Relaxed point defects in CaB2C6 (Amm2)

Each is one defect in a periodic cell, named by the atoms that it adds and removes. Nearby atoms may have rearranged, and its site needn't be the most stable one. Unless it was free, the lattice is the bulk crystal's, which may come from another functional.

One interstitial B atom (B17C48Ca8, charge +3), loosely relaxed in r2SCAN+rVV10:
73
Lattice="-8.8153 -5.1454 0 -8.8153 5.1454 0 0 -5.1454 -9.0129" pbc="T T T"
Ca -13.207 -5.197 -9.004
Ca -8.802 -4.202 -8.411
C -15.505 -3.851 -8.291
C -11.122 -3.868 -8.304
C -2.133 -3.877 -8.31
C -6.487 -3.844 -8.284
C -11.057 -1.318 -8.325
C -6.57 -1.291 -8.3
C -10.785 -6.468 -8.233
C -6.827 -6.441 -8.216
C -10.947 -7.727 -7.571
C -6.681 -7.701 -7.551
C -11.03 -5.173 -7.56
C -2.194 -5.162 -7.588
C -15.443 -5.133 -7.566
C -11.091 -2.6 -7.584
C -6.532 -2.575 -7.566
C -6.577 -5.15 -7.541
B -11.108 -5.173 -6.014
B -6.51 -5.147 -5.994
B -15.361 -2.568 -6.011
B -11.059 -2.594 -6.035
B -6.569 -2.571 -6.017
B -2.269 -2.592 -6.029
B -11.016 -0.018 -6.025
B -6.62 0.004 -6.004
C -11.049 -6.452 -5.234
C -6.575 -6.427 -5.216
C -15.374 -3.857 -5.22
C -11.101 -3.88 -5.241
C -6.526 -3.855 -5.221
C -2.257 -3.881 -5.237
C -10.969 -1.303 -5.241
C -6.666 -1.282 -5.219
Ca -8.817 -2.697 -4.578
Ca -8.815 2.533 -4.528
Ca -13.188 -2.523 -4.347
Ca -4.438 -2.525 -4.344
C -11.011 -3.895 -3.796
C -6.62 -3.873 -3.774
C -15.417 -1.274 -3.776
C -10.882 -1.291 -3.805
C -6.751 -1.265 -3.784
C -2.208 -1.296 -3.794
C -11.006 1.248 -3.798
C -6.621 1.275 -3.779
C -11.028 -5.162 -3.071
C -6.602 -5.14 -3.051
C -10.856 -2.592 -3.061
C -2.208 -2.595 -3.062
C -10.859 -0.021 -3.07
C -6.766 0.007 -3.05
C -15.417 -2.57 -3.041
C -6.779 -2.567 -3.044
B -10.718 0.001 -1.554
B -10.696 -2.622 -1.547
B -6.938 -2.598 -1.529
B -15.393 0.013 -1.528
B -6.896 0.033 -1.535
B -2.241 -0.01 -1.548
B -11.098 2.53 -1.529
B -6.519 2.56 -1.508
B -8.797 -1.4 -0.766
C -2.285 -1.314 -0.751
C -10.947 -3.862 -0.742
C -6.698 -3.837 -0.723
C -15.339 -1.287 -0.727
C -10.286 -1.303 -0.692
C -7.315 -1.269 -0.671
C -11.057 1.235 -0.738
C -6.552 1.265 -0.719
Ca -8.817 5.035 -0.113
Ca -4.429 -0.072 -0.009

One interstitial B atom (B17C48Ca8, charge -1), loosely relaxed in r2SCAN+rVV10:
73
Lattice="-8.8153 -5.1454 0 -8.8153 5.1454 0 0 -5.1454 -9.0129" pbc="T T T"
C -6.482 -6.449 -8.278
C -15.305 -3.855 -8.277
C -6.677 -3.854 -8.277
C -6.685 -1.304 -8.279
C -10.992 -6.455 -8.225
C -10.99 -3.85 -8.236
C -2.176 -3.838 -8.218
C -10.989 -1.291 -8.243
C -10.99 -7.719 -7.484
C -6.517 -7.723 -7.548
C -10.989 -5.154 -7.502
C -15.408 -5.149 -7.535
C -6.575 -5.148 -7.535
C -2.173 -5.124 -7.502
C -10.988 -2.568 -7.516
C -6.649 -2.577 -7.547
B -6.575 -5.151 -5.993
B -15.362 -2.577 -6.013
B -10.985 -2.572 -5.967
B -6.618 -2.578 -6.012
B -2.173 -2.572 -5.961
B -6.591 -0.004 -5.993
B -10.988 -5.145 -5.947
B -10.989 -0.001 -5.941
C -10.988 -6.425 -5.166
C -6.567 -6.435 -5.209
C -15.393 -3.862 -5.208
C -10.983 -3.851 -5.156
C -6.585 -3.863 -5.208
C -2.171 -3.861 -5.166
C -10.99 -1.292 -5.156
C -6.594 -1.289 -5.209
Ca -4.363 -2.562 -4.471
Ca -8.796 2.583 -4.466
Ca -13.21 -2.574 -4.161
Ca -8.763 -2.567 -4.162
C -6.532 -3.877 -3.77
C -15.437 -1.28 -3.769
C -6.537 -1.279 -3.77
C -6.626 1.268 -3.77
C -10.982 -3.882 -3.726
C -10.991 -1.264 -3.723
C -2.173 -1.276 -3.723
C -10.988 1.277 -3.721
C -10.987 -5.151 -2.994
C -6.576 -5.15 -3.037
C -15.505 -2.577 -3.023
C -6.468 -2.576 -3.025
C -2.174 -2.573 -2.99
C -10.99 0.007 -2.999
C -6.583 -0.004 -3.036
C -10.993 -2.572 -2.922
B -6.403 -2.58 -1.486
B -15.389 -0.007 -1.509
B -10.993 0.009 -1.478
B -6.589 -0.008 -1.507
B -2.171 -0.011 -1.48
B -10.99 2.57 -1.452
B -6.758 2.566 -1.485
B -11.809 -2.571 -1.43
B -10.174 -2.567 -1.431
C -6.423 -3.869 -0.704
C -10.99 -3.807 -0.698
C -15.55 -1.287 -0.706
C -10.995 -1.326 -0.689
C -6.428 -1.288 -0.705
C -2.174 -1.282 -0.669
C -10.992 1.281 -0.665
C -6.742 1.276 -0.704
Ca -8.758 -4.895 -0.051
Ca -13.225 -0.266 -0.008
Ca -8.756 -0.271 -0.012
Ca -4.407 0.249 -0.045

One interstitial B atom (B17C48Ca8, charge -3), relaxed in r2SCAN+rVV10:
73
Lattice="-8.8153 -5.1454 0 -8.8153 5.1454 0 0 -5.1454 -9.0129" pbc="T T T"
Ca -8.793 -10.051 -9.004
Ca -13.183 -5.397 -9.003
Ca -8.794 -5.394 -9.008
Ca -4.369 -4.906 -9.001
C -6.487 -6.448 -8.262
C -15.302 -3.855 -8.261
C -6.675 -3.855 -8.261
C -10.988 -3.842 -8.257
C -10.987 -1.299 -8.26
C -6.676 -1.302 -8.262
C -10.989 -6.444 -8.238
C -2.173 -3.837 -8.238
C -10.988 -7.713 -7.515
C -6.518 -7.722 -7.53
C -15.398 -5.149 -7.52
C -10.988 -5.149 -7.517
C -6.581 -5.149 -7.52
C -2.173 -5.13 -7.513
C -10.987 -2.568 -7.533
C -6.646 -2.576 -7.531
B -6.58 -5.151 -5.98
B -10.989 -5.144 -5.974
B -15.367 -2.579 -5.997
B -10.987 -2.572 -5.981
B -6.615 -2.579 -5.997
B -2.175 -2.571 -5.991
B -10.989 0.003 -5.97
B -6.586 -0.006 -5.98
C -10.99 -6.425 -5.195
C -6.58 -6.435 -5.194
C -15.398 -3.865 -5.194
C -10.988 -3.854 -5.177
C -6.582 -3.865 -5.194
C -2.175 -3.861 -5.194
C -10.99 -1.289 -5.173
C -6.587 -1.29 -5.194
Ca -4.352 -2.573 -4.471
Ca -8.813 2.57 -4.466
Ca -13.205 -2.59 -4.156
Ca -8.774 -2.587 -4.152
C -6.531 -3.878 -3.755
C -15.445 -1.28 -3.755
C -6.535 -1.279 -3.755
C -6.633 1.267 -3.755
C -10.99 -3.889 -3.745
C -10.991 -1.26 -3.744
C -2.174 -1.276 -3.747
C -10.991 1.281 -3.745
C -10.99 -5.155 -3.019
C -6.58 -5.15 -3.024
C -15.514 -2.576 -3.006
C -6.464 -2.576 -3.007
C -2.174 -2.571 -3.007
C -10.991 0.013 -3.018
C -6.583 -0.004 -3.023
C -10.991 -2.574 -2.932
B -6.409 -2.578 -1.469
B -15.398 -0.005 -1.49
B -10.989 0.005 -1.498
B -6.579 -0.005 -1.489
B -2.171 0 -1.498
B -10.989 2.573 -1.467
B -6.753 2.568 -1.468
B -11.815 -2.57 -1.441
B -10.162 -2.568 -1.44
C -6.431 -3.869 -0.689
C -10.988 -3.805 -0.719
C -15.545 -1.284 -0.689
C -10.99 -1.335 -0.717
C -6.431 -1.285 -0.69
C -2.171 -1.273 -0.69
C -10.989 1.277 -0.689
C -6.731 1.277 -0.689

One interstitial B atom (B17C48Ca8, charge +2, atomic moments summing to 0.5 μB), loosely relaxed in r2SCAN+rVV10:
73
Lattice="-8.8153 -5.1454 0 -8.8153 5.1454 0 0 -5.1454 -9.0129" pbc="T T T"
Ca -13.233 -5.056 -8.984
Ca -4.4 -5.07 -9.002
Ca -8.81 -4.569 -8.578
C -11.086 -3.853 -8.292
C -2.076 -3.86 -8.305
C -15.56 -3.846 -8.296
C -6.532 -3.839 -8.284
C -11.09 -1.305 -8.305
C -6.542 -1.293 -8.296
C -10.77 -6.448 -8.243
C -6.847 -6.433 -8.235
C -10.918 -7.713 -7.567
C -6.706 -7.7 -7.558
C -15.438 -5.135 -7.563
C -2.197 -5.148 -7.57
C -11.091 -2.584 -7.573
C -6.536 -2.57 -7.564
C -11.038 -5.162 -7.549
C -6.579 -5.148 -7.54
B -11.101 -5.159 -6.002
B -6.519 -5.147 -5.993
B -15.387 -2.567 -6.018
B -11.066 -2.582 -6.03
B -6.56 -2.57 -6.022
B -2.236 -2.579 -6.026
B -11.027 -0.007 -6.016
B -6.601 0.006 -6.009
C -11.039 -6.44 -5.224
C -6.581 -6.428 -5.215
C -15.384 -3.856 -5.221
C -11.099 -3.866 -5.229
C -6.524 -3.853 -5.221
C -2.24 -3.869 -5.229
C -11 -1.294 -5.234
C -6.626 -1.28 -5.227
Ca -8.812 -2.671 -4.591
Ca -8.812 2.559 -4.476
Ca -13.192 -2.522 -4.362
Ca -4.431 -2.522 -4.366
C -11.002 -3.878 -3.785
C -6.624 -3.864 -3.776
C -15.41 -1.272 -3.772
C -10.905 -1.282 -3.796
C -6.719 -1.271 -3.789
C -2.211 -1.284 -3.781
C -11.011 1.26 -3.787
C -6.613 1.273 -3.778
C -11.014 -5.152 -3.058
C -6.614 -5.138 -3.05
C -10.853 -2.576 -3.056
C -10.871 -0.012 -3.061
C -6.752 0.001 -3.052
C -15.404 -2.571 -3.038
C -6.774 -2.563 -3.048
C -2.219 -2.584 -3.046
B -10.561 -2.601 -1.537
B -7.085 -2.589 -1.531
B -15.431 0.009 -1.525
B -10.731 -0.004 -1.538
B -6.888 0.011 -1.531
B -2.203 -0.005 -1.532
B -11.119 2.545 -1.513
B -6.504 2.56 -1.505
B -8.8 -1.65 -1.059
C -10.825 -3.863 -0.731
C -6.821 -3.851 -0.722
C -15.298 -1.286 -0.723
C -10.289 -1.275 -0.67
C -7.32 -1.256 -0.66
C -2.33 -1.3 -0.732
C -11.05 1.25 -0.727
C -6.571 1.266 -0.719
Ca -8.817 4.886 -0.025

One interstitial B atom (B17C48Ca8, charge -2, atomic moments summing to 0.5 μB), loosely relaxed in r2SCAN+rVV10:
73
Lattice="-8.8153 -5.1454 0 -8.8153 5.1454 0 0 -5.1454 -9.0129" pbc="T T T"
C -6.487 -6.448 -8.262
C -15.304 -3.857 -8.263
C -6.674 -3.855 -8.263
C -10.989 -3.849 -8.257
C -10.988 -1.298 -8.257
C -6.676 -1.301 -8.264
C -10.989 -6.446 -8.237
C -2.173 -3.835 -8.233
C -10.989 -7.712 -7.506
C -6.518 -7.723 -7.534
C -10.989 -5.152 -7.51
C -15.399 -5.149 -7.518
C -6.579 -5.148 -7.52
C -2.173 -5.128 -7.515
C -10.989 -2.572 -7.533
C -6.645 -2.576 -7.533
B -6.579 -5.152 -5.979
B -10.989 -5.143 -5.963
B -15.364 -2.578 -6
B -10.989 -2.571 -5.982
B -6.615 -2.578 -5.999
B -2.174 -2.571 -5.982
B -10.989 0.001 -5.965
B -6.586 -0.005 -5.977
C -10.99 -6.427 -5.185
C -6.574 -6.436 -5.194
C -15.394 -3.862 -5.194
C -6.584 -3.864 -5.196
C -2.174 -3.861 -5.188
C -10.988 -3.85 -5.173
C -10.99 -1.29 -5.172
C -6.591 -1.291 -5.194
Ca -4.36 -2.571 -4.465
Ca -8.803 2.574 -4.465
Ca -13.207 -2.581 -4.158
Ca -8.771 -2.58 -4.157
C -6.534 -3.88 -3.757
C -15.441 -1.278 -3.755
C -6.538 -1.28 -3.755
C -6.629 1.267 -3.756
C -10.989 -3.885 -3.741
C -10.99 -1.258 -3.742
C -2.173 -1.277 -3.741
C -10.99 1.276 -3.742
C -10.989 -5.153 -3.015
C -6.58 -5.149 -3.021
C -15.508 -2.576 -3.01
C -6.47 -2.578 -3.009
C -2.174 -2.575 -3.005
C -10.99 0.011 -3.01
C -6.583 -0.004 -3.023
C -10.99 -2.57 -2.936
B -6.41 -2.577 -1.472
B -15.395 -0.006 -1.489
B -10.99 0.006 -1.491
B -6.583 -0.007 -1.491
B -2.172 -0.004 -1.497
B -10.989 2.576 -1.467
B -6.753 2.566 -1.473
B -11.811 -2.572 -1.444
B -10.167 -2.571 -1.444
C -6.43 -3.867 -0.69
C -10.988 -3.806 -0.711
C -15.547 -1.288 -0.691
C -10.99 -1.337 -0.711
C -6.431 -1.286 -0.689
C -2.172 -1.275 -0.684
C -10.989 1.282 -0.686
C -6.733 1.277 -0.69
Ca -8.775 -4.905 -0.014
Ca -13.201 -0.252 -0.011
Ca -8.777 -0.253 -0.01
Ca -4.386 0.241 -0.014

One interstitial C atom (B16C49Ca8, charge +2), loosely relaxed in r2SCAN+rVV10:
73
Lattice="-8.8153 -5.1454 0 -8.8153 5.1454 0 0 -5.1454 -9.0129" pbc="T T T"
Ca -4.373 -5.108 -8.994
Ca -13.248 -5.16 -8.925
Ca -8.826 -0.05 -8.945
C -11.049 -6.43 -8.263
C -15.447 -3.884 -8.258
C -6.594 -3.884 -8.258
C -11.043 -3.833 -8.266
C -2.188 -3.831 -8.266
C -11.029 -1.286 -8.266
C -6.613 -1.343 -8.258
C -6.582 -6.486 -8.248
C -6.614 -7.758 -7.532
C -11.013 -7.702 -7.538
C -15.434 -5.181 -7.512
C -6.611 -5.186 -7.526
C -11.027 -5.13 -7.525
C -2.198 -5.131 -7.527
C -11.021 -2.559 -7.539
C -6.596 -2.608 -7.54
B -6.647 -5.189 -5.982
B -11.031 -5.13 -5.982
B -15.444 -2.61 -6.001
B -10.999 -2.556 -6.001
B -6.577 -2.633 -6.014
B -2.192 -2.558 -6.007
B -10.997 0.014 -5.985
B -6.586 -0.043 -5.981
C -6.637 -6.47 -5.201
C -11.05 -6.415 -5.205
C -15.437 -3.896 -5.194
C -6.625 -3.911 -5.203
C -11.014 -3.842 -5.203
C -2.162 -3.848 -5.205
C -11.013 -1.268 -5.204
C -6.508 -1.347 -5.218
Ca -8.858 -7.655 -4.45
Ca -4.361 -2.719 -4.491
Ca -13.222 -2.559 -4.481
Ca -8.816 -2.526 -4.357
C -11.035 -3.853 -3.761
C -6.59 -3.931 -3.764
C -6.514 -1.395 -3.81
C -15.441 -1.316 -3.761
C -11.06 -1.257 -3.758
C -2.234 -1.258 -3.759
C -11.022 1.284 -3.757
C -6.664 1.278 -3.775
C -6.829 -0.089 -3.09
C -6.604 -5.194 -3.028
C -11.038 -5.129 -3.031
C -15.475 -2.615 -3.023
C -11.057 -2.555 -3.017
C -6.553 -2.631 -3.045
C -2.222 -2.556 -3.019
C -11.101 0.018 -3.034
C -8.011 -0.322 -2.33
B -11.053 -2.556 -1.47
B -6.597 -2.619 -1.484
B -15.443 -0.04 -1.49
B -11.117 0.016 -1.497
B -2.193 0.014 -1.496
B -6.645 2.543 -1.473
B -11.054 2.584 -1.477
B -6.628 -0.038 -1.417
C -6.64 -3.893 -0.696
C -10.997 -3.842 -0.697
C -15.444 -1.326 -0.692
C -11.098 -1.27 -0.695
C -6.535 -1.336 -0.679
C -2.214 -1.275 -0.7
C -11.081 1.302 -0.697
C -6.59 1.266 -0.681
Ca -8.868 -0.036 -0.015

One interstitial C atom (B16C49Ca8, charge -2), loosely relaxed in r2SCAN+rVV10:
73
Lattice="-8.8153 -5.1454 0 -8.8153 5.1454 0 0 -5.1454 -9.0129" pbc="T T T"
Ca -8.787 0.001 -8.978
Ca -13.263 -5.145 -8.843
C -6.588 -6.457 -8.298
C -15.433 -3.853 -8.287
C -6.604 -3.849 -8.3
C -10.998 -1.295 -8.251
C -6.623 -1.311 -8.287
C -11.025 -6.438 -8.248
C -11.019 -3.846 -8.247
C -2.181 -3.842 -8.249
C -6.612 -7.729 -7.565
C -6.635 -5.147 -7.554
C -6.623 -2.573 -7.563
C -10.967 -7.713 -7.516
C -15.451 -5.152 -7.542
C -10.982 -5.14 -7.509
C -2.173 -5.138 -7.512
C -10.965 -2.564 -7.519
B -6.664 -5.153 -6.019
B -10.94 -5.141 -5.963
B -15.417 -2.571 -6.033
B -10.901 -2.567 -5.981
B -6.612 -2.585 -6.031
B -2.088 -2.569 -5.979
B -10.985 0.005 -5.969
B -6.536 -0.007 -6.009
C -10.948 -6.427 -5.184
C -6.617 -6.436 -5.228
C -15.278 -3.854 -5.24
C -10.936 -3.851 -5.183
C -6.63 -3.866 -5.231
C -2.179 -3.859 -5.182
C -10.99 -1.275 -5.184
C -6.467 -1.301 -5.24
Ca -4.353 -2.621 -4.625
Ca -13.167 -2.519 -4.609
Ca -8.752 -2.128 -3.968
Ca -8.757 2.071 -3.907
C -6.551 -3.876 -3.796
C -15.368 -1.275 -3.793
C -6.405 -1.313 -3.809
C -6.402 1.297 -3.809
C -10.991 -3.864 -3.747
C -11.12 -1.265 -3.743
C -2.179 -1.272 -3.747
C -11.133 1.272 -3.741
C -6.556 -5.148 -3.063
C -15.245 -2.575 -3.061
C -6.427 -2.583 -3.059
C -6.696 -0.01 -3.125
C -11.001 -5.139 -3.017
C -11.098 -2.564 -3.002
C -2.294 -2.567 -3.004
C -11.206 0.005 -3.017
C -8.097 -0.035 -2.5
B -11.094 -2.564 -1.462
B -6.494 -2.585 -1.505
B -15.383 -0.008 -1.533
B -11.192 0.006 -1.478
B -6.746 -0.009 -1.503
B -2.188 0.004 -1.485
B -11.098 2.573 -1.464
B -6.506 2.571 -1.509
C -6.575 -3.863 -0.727
C -11.008 -3.85 -0.683
C -15.395 -1.295 -0.726
C -11.137 -1.278 -0.678
C -6.529 -1.307 -0.716
C -2.197 -1.285 -0.684
C -11.132 1.292 -0.676
C -6.552 1.299 -0.719
Ca -8.819 -0.026 -0.194
Ca -4.434 0.013 -0.015

One interstitial C atom (B16C49Ca8, charge -4), loosely relaxed in r2SCAN+rVV10:
73
Lattice="-8.8153 -5.1454 0 -8.8153 5.1454 0 0 -5.1454 -9.0129" pbc="T T T"
Ca -4.405 -5.151 -8.877
Ca -13.222 -5.15 -8.879
C -11.062 -6.446 -8.269
C -6.568 -6.442 -8.268
C -15.379 -3.85 -8.27
C -10.995 -3.853 -8.256
C -2.249 -3.851 -8.267
C -6.636 -3.847 -8.257
C -10.996 -1.302 -8.258
C -6.636 -1.297 -8.258
C -11.021 -7.718 -7.521
C -6.609 -7.715 -7.524
C -2.215 -5.15 -7.517
C -15.416 -5.147 -7.515
C -11.027 -5.146 -7.515
C -6.605 -5.141 -7.516
C -10.996 -2.576 -7.532
C -6.633 -2.571 -7.531
B -11.031 -5.147 -5.976
B -6.598 -5.141 -5.978
B -15.427 -2.571 -6.002
B -11 -2.577 -5.995
B -6.631 -2.573 -5.994
B -2.204 -2.577 -5.999
B -11.041 -0.006 -5.978
B -6.59 -0.002 -5.976
C -11.019 -6.429 -5.196
C -6.613 -6.424 -5.198
C -15.422 -3.863 -5.197
C -11.04 -3.859 -5.193
C -6.592 -3.855 -5.193
C -2.21 -3.869 -5.195
C -11.047 -1.291 -5.195
C -6.583 -1.288 -5.193
Ca -8.816 2.556 -4.478
Ca -13.248 -2.58 -4.429
Ca -4.382 -2.581 -4.425
Ca -8.815 -2.583 -4.081
C -11.063 -1.291 -3.751
C -11.067 -3.863 -3.749
C -6.567 -3.862 -3.749
C -15.428 -1.267 -3.749
C -6.567 -1.284 -3.749
C -2.205 -1.268 -3.746
C -11.018 1.26 -3.745
C -6.613 1.267 -3.748
C -11.05 -5.147 -3.02
C -6.581 -5.146 -3.022
C -15.443 -2.572 -3.001
C -11.065 -2.575 -3
C -6.568 -2.572 -3.005
C -2.188 -2.576 -3.005
C -11.042 -0.005 -3.021
C -6.589 0.003 -3.021
B -10.557 -2.576 -1.452
B -7.077 -2.573 -1.456
B -15.373 0.01 -1.481
B -11.066 -0.012 -1.48
B -6.567 -0.011 -1.479
B -2.256 0.005 -1.479
B -11.022 2.568 -1.467
B -6.608 2.572 -1.464
C -8.814 -2.57 -1.408
C -11.057 -3.855 -0.683
C -6.573 -3.849 -0.684
C -15.412 -1.279 -0.688
C -11.048 -1.295 -0.685
C -6.58 -1.295 -0.685
C -2.218 -1.285 -0.687
C -11.033 1.279 -0.686
C -6.599 1.281 -0.687
Ca -8.82 -4.788 -0.049
Ca -8.819 -0.354 -0.028

One interstitial C atom (B16C49Ca8, charge +1, atomic moments summing to 0.5 μB), loosely relaxed in r2SCAN+rVV10:
73
Lattice="-8.8153 -5.1454 0 -8.8153 5.1454 0 0 -5.1454 -9.0129" pbc="T T T"
Ca -8.843 -0.027 -8.958
Ca -13.23 -5.153 -8.908
Ca -4.343 -5.141 -8.939
C -11.047 -6.444 -8.27
C -15.44 -3.871 -8.25
C -6.581 -3.882 -8.26
C -11.036 -3.846 -8.269
C -2.183 -3.844 -8.269
C -11.009 -1.302 -8.267
C -6.617 -1.343 -8.256
C -6.573 -6.477 -8.244
C -11.002 -7.714 -7.54
C -6.609 -7.748 -7.523
C -15.446 -5.176 -7.51
C -6.619 -5.18 -7.523
C -11.023 -5.142 -7.529
C -2.182 -5.142 -7.529
C -11 -2.571 -7.539
C -6.603 -2.609 -7.535
B -6.662 -5.18 -5.977
B -11.018 -5.143 -5.987
B -15.445 -2.598 -5.996
B -10.978 -2.571 -6.006
B -6.607 -2.624 -6.008
B -2.17 -2.571 -6.012
B -10.987 0 -5.989
B -6.606 -0.036 -5.977
C -6.629 -6.459 -5.195
C -11.046 -6.427 -5.208
C -15.439 -3.885 -5.191
C -10.995 -3.856 -5.203
C -6.651 -3.902 -5.198
C -2.148 -3.861 -5.209
C -11.016 -1.281 -5.205
C -6.534 -1.34 -5.211
Ca -4.352 -2.715 -4.529
Ca -13.195 -2.574 -4.504
Ca -0.051 -2.519 -4.397
Ca -8.846 -2.488 -4.284
C -11.042 -3.869 -3.763
C -6.598 -3.914 -3.76
C -6.526 -1.38 -3.799
C -15.425 -1.299 -3.754
C -11.087 -1.266 -3.761
C -2.244 -1.275 -3.763
C -11.039 1.267 -3.762
C -6.627 1.296 -3.771
C -6.834 -0.064 -3.093
C -6.614 -5.18 -3.025
C -11.055 -5.143 -3.034
C -15.421 -2.602 -3.022
C -11.085 -2.567 -3.022
C -6.531 -2.617 -3.032
C -2.237 -2.571 -3.021
C -11.14 0.006 -3.038
C -8.079 -0.205 -2.404
B -11.079 -2.569 -1.481
B -6.559 -2.617 -1.475
B -15.437 -0.037 -1.491
B -11.138 0.002 -1.503
B -2.208 0.001 -1.501
B -6.6 2.545 -1.472
B -11.057 2.573 -1.481
B -6.633 -0.038 -1.415
C -11.011 -3.853 -0.701
C -6.615 -3.892 -0.691
C -15.438 -1.322 -0.689
C -11.116 -1.285 -0.7
C -6.531 -1.324 -0.677
C -2.207 -1.287 -0.7
C -11.089 1.289 -0.7
C -6.56 1.263 -0.683
Ca -8.889 -0.015 -0.075

One interstitial C atom (B16C49Ca8, charge -1, atomic moments summing to 0.5 μB), loosely relaxed in r2SCAN+rVV10:
73
Lattice="-8.8153 -5.1454 0 -8.8153 5.1454 0 0 -5.1454 -9.0129" pbc="T T T"
Ca -8.8 0.001 -8.971
Ca -13.237 -5.147 -8.865
C -6.608 -6.459 -8.285
C -11.015 -6.442 -8.251
C -15.424 -3.851 -8.277
C -11.015 -3.847 -8.251
C -6.613 -3.844 -8.283
C -2.191 -3.844 -8.254
C -11.008 -1.3 -8.254
C -6.611 -1.304 -8.277
C -6.608 -7.728 -7.552
C -6.609 -2.571 -7.553
C -10.973 -7.715 -7.52
C -15.431 -5.149 -7.531
C -10.976 -5.142 -7.51
C -6.646 -5.148 -7.541
C -2.188 -5.142 -7.521
C -10.974 -2.57 -7.52
B -10.914 -5.144 -5.967
B -6.675 -5.149 -6.01
B -15.407 -2.57 -6.02
B -10.917 -2.569 -5.986
B -6.594 -2.586 -6.022
B -2.101 -2.573 -5.986
B -11 0.001 -5.978
B -6.518 -0.007 -6
C -10.918 -6.431 -5.186
C -6.638 -6.433 -5.218
C -15.271 -3.854 -5.227
C -10.917 -3.854 -5.186
C -6.637 -3.864 -5.217
C -2.184 -3.864 -5.19
C -10.996 -1.276 -5.189
C -6.465 -1.301 -5.227
Ca -4.338 -2.627 -4.57
Ca -13.155 -2.513 -4.566
Ca -8.777 -2.24 -4.174
Ca -8.774 2.208 -4.155
C -6.57 -3.881 -3.781
C -15.385 -1.277 -3.782
C -6.439 -1.318 -3.8
C -6.433 1.308 -3.8
C -10.973 -3.866 -3.747
C -11.091 -1.266 -3.744
C -2.157 -1.279 -3.748
C -11.096 1.268 -3.745
C -6.679 -0.004 -3.114
C -6.563 -5.15 -3.048
C -10.99 -5.143 -3.022
C -15.299 -2.575 -3.043
C -11.063 -2.565 -3.004
C -6.486 -2.578 -3.046
C -2.249 -2.573 -3.002
C -11.169 0.004 -3.019
C -8.081 -0.008 -2.505
B -11.071 -2.568 -1.464
B -6.538 -2.58 -1.49
B -15.384 -0.005 -1.516
B -11.159 0.001 -1.482
B -6.76 -0.006 -1.493
B -2.191 0.002 -1.491
B -11.074 2.571 -1.462
B -6.542 2.568 -1.487
C -11.014 -3.855 -0.686
C -6.582 -3.861 -0.714
C -15.4 -1.292 -0.713
C -11.109 -1.283 -0.681
C -6.571 -1.307 -0.701
C -2.2 -1.284 -0.686
C -11.109 1.288 -0.681
C -6.578 1.298 -0.7
Ca -8.825 -0.004 -0.124
Ca -4.434 0.004 -0.012

One interstitial C atom (B16C49Ca8, charge -3, atomic moments summing to 0.5 μB), loosely relaxed in r2SCAN+rVV10:
73
Lattice="-8.8153 -5.1454 0 -8.8153 5.1454 0 0 -5.1454 -9.0129" pbc="T T T"
Ca -13.226 -5.149 -8.902
Ca -4.404 -5.15 -8.901
C -11.04 -6.445 -8.265
C -6.592 -6.444 -8.264
C -15.405 -3.85 -8.264
C -11.008 -3.85 -8.255
C -6.624 -3.848 -8.256
C -2.224 -3.849 -8.264
C -11.005 -1.301 -8.257
C -6.626 -1.301 -8.257
C -10.995 -7.717 -7.52
C -6.636 -7.718 -7.521
C -15.407 -5.148 -7.512
C -11.039 -5.145 -7.514
C -6.592 -5.143 -7.513
C -2.223 -5.148 -7.513
C -11.008 -2.574 -7.53
C -6.623 -2.573 -7.529
B -11.041 -5.147 -5.974
B -6.59 -5.147 -5.974
B -15.43 -2.574 -6
B -11.009 -2.576 -5.995
B -6.622 -2.575 -5.994
B -2.2 -2.575 -5.998
B -11.046 -0.002 -5.974
B -6.584 -0.001 -5.973
C -11.019 -6.43 -5.193
C -6.612 -6.43 -5.193
C -15.419 -3.863 -5.192
C -11.042 -3.859 -5.193
C -6.589 -3.858 -5.193
C -2.212 -3.864 -5.192
C -11.043 -1.289 -5.194
C -6.588 -1.289 -5.193
Ca -8.816 2.554 -4.481
Ca -13.238 -2.577 -4.422
Ca -4.391 -2.579 -4.421
Ca -8.816 -2.586 -4.222
C -11.044 -3.862 -3.748
C -6.588 -3.862 -3.748
C -15.432 -1.267 -3.744
C -11.041 -1.291 -3.749
C -6.589 -1.289 -3.748
C -2.198 -1.268 -3.744
C -11.016 1.262 -3.743
C -6.615 1.263 -3.744
C -11.027 -5.144 -3.017
C -6.604 -5.143 -3.017
C -15.437 -2.573 -3.005
C -11.021 -2.574 -3.004
C -6.61 -2.573 -3.005
C -2.193 -2.574 -3.005
C -11.023 -0.005 -3.017
C -6.608 -0.003 -3.016
B -10.505 -2.573 -1.457
B -7.126 -2.573 -1.458
B -15.389 0.009 -1.478
B -11.058 -0.012 -1.478
B -6.574 -0.012 -1.477
B -2.241 0.007 -1.479
B -11.025 2.57 -1.468
B -6.606 2.571 -1.467
C -8.816 -2.568 -1.426
C -11.016 -3.854 -0.677
C -6.614 -3.853 -0.677
C -15.412 -1.283 -0.686
C -11.015 -1.293 -0.678
C -6.618 -1.293 -0.677
C -2.217 -1.285 -0.685
C -11.039 1.282 -0.685
C -6.594 1.283 -0.685
Ca -8.816 -4.875 -0.005
Ca -8.817 -0.266 -0.002
